Relaxed point defects in Ca2La3Ge3 (P63/mcm)

Each is one defect in a periodic cell, named by the atoms that it adds and removes. Nearby atoms may have rearranged, and its site needn't be the most stable one. Unless it was free, the lattice is the bulk crystal's, which may come from another functional.

One Ca vacancy (Ca15Ge24La24, net moment 0.7 μB), relaxed in r2SCAN:
63
Lattice="-8.9857 0 6.7186 -17.9715 0 0 -17.9715 -15.5638 13.4372" pbc="T T T"
La -15.504 -0.025 1.67
Ge -12.368 -0.013 1.669
Ca -13.479 -2.576 3.359
Ca -4.493 -2.608 3.359
La -21.232 -5.684 5.019
Ge -24.171 -4.884 5.039
Ge -19.687 -2.952 5.029
Ge -10.672 -2.939 5.041
La -16.759 -2.117 5.048
La -7.759 -2.103 5.038
Ge -14.589 -0.013 5.05
La -11.453 -0.025 5.049
La -12.274 -5.603 5.058
Ge -15.196 -4.829 5.052
Ca -17.971 -5.216 6.719
Ca -8.986 -5.129 6.719
Ca -22.443 -2.587 6.708
Ca -13.5 -2.587 6.729
La -28.852 -7.841 8.245
Ge -16.911 -7.773 8.435
La -14.711 -5.684 8.418
La -23.669 -5.603 8.379
Ge -11.772 -4.884 8.398
Ge -20.747 -4.829 8.385
Ge -16.256 -2.952 8.408
Ge -25.271 -2.939 8.396
La -28.184 -2.103 8.399
La -19.184 -2.117 8.39
La -20.026 -7.798 8.462
Ge -25.779 -7.692 8.465
Ca -26.933 -10.375 9.854
Ca -26.951 -5.179 10.081
Ca -17.978 -5.179 10.075
Ca -17.996 -10.375 10.302
La -25.739 -13.43 11.699
Ge -19.721 -12.711 11.695
Ge -28.641 -12.622 11.717
Ge -33.036 -10.701 11.709
Ge -24.133 -10.728 11.74
La -30.149 -9.918 11.697
Ge -28.017 -7.773 11.721
La -24.903 -7.798 11.694
Ge -19.149 -7.692 11.691
La -16.73 -13.302 11.889
La -21.16 -9.985 11.873
La -16.076 -7.841 11.911
Ca -31.383 -12.985 13.435
Ca -22.531 -12.985 13.44
Ca -26.957 -10.372 13.437
La -37.184 -13.302 14.985
La -32.755 -9.985 15.001
La -24.526 -15.555 15.149
Ge -21.354 -15.531 15.117
Ge -29.782 -10.728 15.134
La -28.176 -13.43 15.175
Ge -34.193 -12.711 15.179
Ge -25.273 -12.622 15.157
Ge -20.879 -10.701 15.166
La -23.765 -9.918 15.177
Ca -31.45 -12.992 16.796
Ca -22.464 -12.965 16.796
La -38.374 -15.555 18.444
Ge -41.546 -15.531 18.476

One La vacancy (Ca16Ge24La23, net moment 1.7 μB), relaxed in r2SCAN:
63
Lattice="-8.9857 0 6.7186 -17.9715 0 0 -17.9715 -15.5638 13.4372" pbc="T T T"
Ge -12.23 0 1.68
La -6.498 0 1.68
Ge -3.295 0 1.68
Ca -13.641 -2.316 3.295
Ca -22.451 -2.621 3.365
Ge -23.539 0 4.824
La -12.24 -5.607 4.981
Ge -24.161 -4.826 5.047
Ge -15.175 -4.826 5.031
Ge -19.64 -2.911 5.043
Ge -10.654 -2.911 5.035
La -16.713 -2.13 4.995
La -11.459 0 5.028
La -21.226 -5.607 5.097
La -7.727 -2.13 5.083
La -20.445 0 5.05
Ge -14.554 0 5.254
Ca -17.939 -5.2 6.721
Ca -8.98 -5.206 6.714
Ca -13.466 -2.621 6.713
Ca -22.627 -2.316 6.782
La -29.008 -7.782 8.398
Ge -25.842 -7.782 8.398
La -20.047 -7.782 8.398
Ge -16.887 -7.782 8.398
La -14.694 -5.682 8.398
La -23.702 -5.583 8.398
Ge -11.791 -4.869 8.398
Ge -20.776 -4.84 8.398
Ge -16.251 -2.966 8.398
Ge -25.321 -2.931 8.398
La -28.212 -2.231 8.398
La -19.198 -2.171 8.398
Ca -26.952 -10.357 10.082
Ca -17.939 -10.364 10.075
Ca -26.952 -5.206 10.082
Ca -17.939 -5.2 10.075
La -25.699 -13.434 11.714
Ge -24.161 -10.738 11.749
La -21.226 -9.957 11.7
La -24.872 -7.782 11.734
Ge -19.068 -7.782 11.745
La -16.713 -13.434 11.801
Ge -28.625 -12.653 11.762
Ge -19.64 -12.653 11.753
Ge -33.146 -10.738 11.766
La -30.212 -9.957 11.815
Ge -28.053 -7.782 11.77
La -15.886 -7.782 11.781
Ca -22.451 -12.942 13.432
Ca -26.925 -10.364 13.44
Ca -17.966 -10.357 13.433
Ca -31.613 -13.248 13.501
La -28.184 -13.392 15.117
La -37.198 -13.333 15.117
Ge -34.307 -12.632 15.117
Ge -25.237 -12.598 15.117
Ge -29.762 -10.724 15.117
Ge -20.776 -10.694 15.117
La -32.688 -9.981 15.117
La -23.68 -9.882 15.117
Ca -31.613 -13.248 16.733
Ca -40.423 -12.942 16.802

One Ge vacancy (Ca16Ge23La24), relaxed in r2SCAN:
63
Lattice="-8.9857 0 6.7186 -17.9715 0 0 -17.9715 -15.5638 13.4372" pbc="T T T"
Ca -22.464 -2.596 3.361
Ca -13.484 -2.594 3.355
La -21.258 -5.692 5.039
La -12.269 -5.663 5.039
Ge -15.208 -4.872 5.039
Ge -24.175 -4.835 5.039
Ge -19.675 -2.955 5.039
Ge -10.693 -2.949 5.039
La -16.761 -2.094 5.039
La -7.767 -2.097 5.039
La -20.39 -0.007 5.039
La -11.406 -0.005 5.039
Ca -17.983 -5.186 6.719
Ca -8.997 -5.176 6.721
Ca -22.464 -2.596 6.717
Ca -13.484 -2.594 6.723
La -29.027 -7.78 8.388
Ge -25.881 -7.795 8.403
La -20.042 -7.78 8.409
Ge -16.896 -7.795 8.393
La -23.699 -5.672 8.382
La -14.713 -5.672 8.414
Ge -20.777 -4.841 8.407
Ge -11.792 -4.841 8.389
Ge -25.255 -2.943 8.405
Ge -16.269 -2.943 8.392
La -28.18 -2.114 8.4
La -19.194 -2.114 8.396
La -14.69 -9.879 8.552
Ca -27.026 -10.359 10.033
Ca -17.993 -10.382 10.081
Ca -26.969 -5.186 10.077
Ca -17.982 -5.176 10.075
La -25.713 -13.442 11.758
La -16.736 -13.44 11.758
Ge -28.619 -12.62 11.758
Ge -19.676 -12.6 11.758
Ge -33.148 -10.717 11.758
La -30.217 -9.885 11.758
La -21.246 -9.891 11.758
Ge -28.025 -7.791 11.758
La -24.912 -7.764 11.758
Ge -19.11 -7.816 11.758
La -15.945 -7.764 11.758
Ca -31.425 -12.98 13.433
Ca -17.993 -10.382 13.434
Ca -22.391 -13.026 13.483
Ca -27.026 -10.359 13.482
Ge -25.217 -12.577 15.04
La -32.662 -9.879 14.963
La -33.508 -15.56 15.123
Ge -30.354 -15.561 15.107
La -24.522 -15.56 15.111
Ge -21.368 -15.561 15.126
La -37.126 -13.481 15.141
La -28.14 -13.481 15.092
Ge -29.749 -10.744 15.134
Ge -20.764 -10.744 15.1
Ge -34.203 -12.577 15.194
Ca -40.411 -12.98 16.801
Ca -31.376 -13.026 16.751
Ge -41.52 -15.553 18.476
Ge -32.54 -15.547 18.476
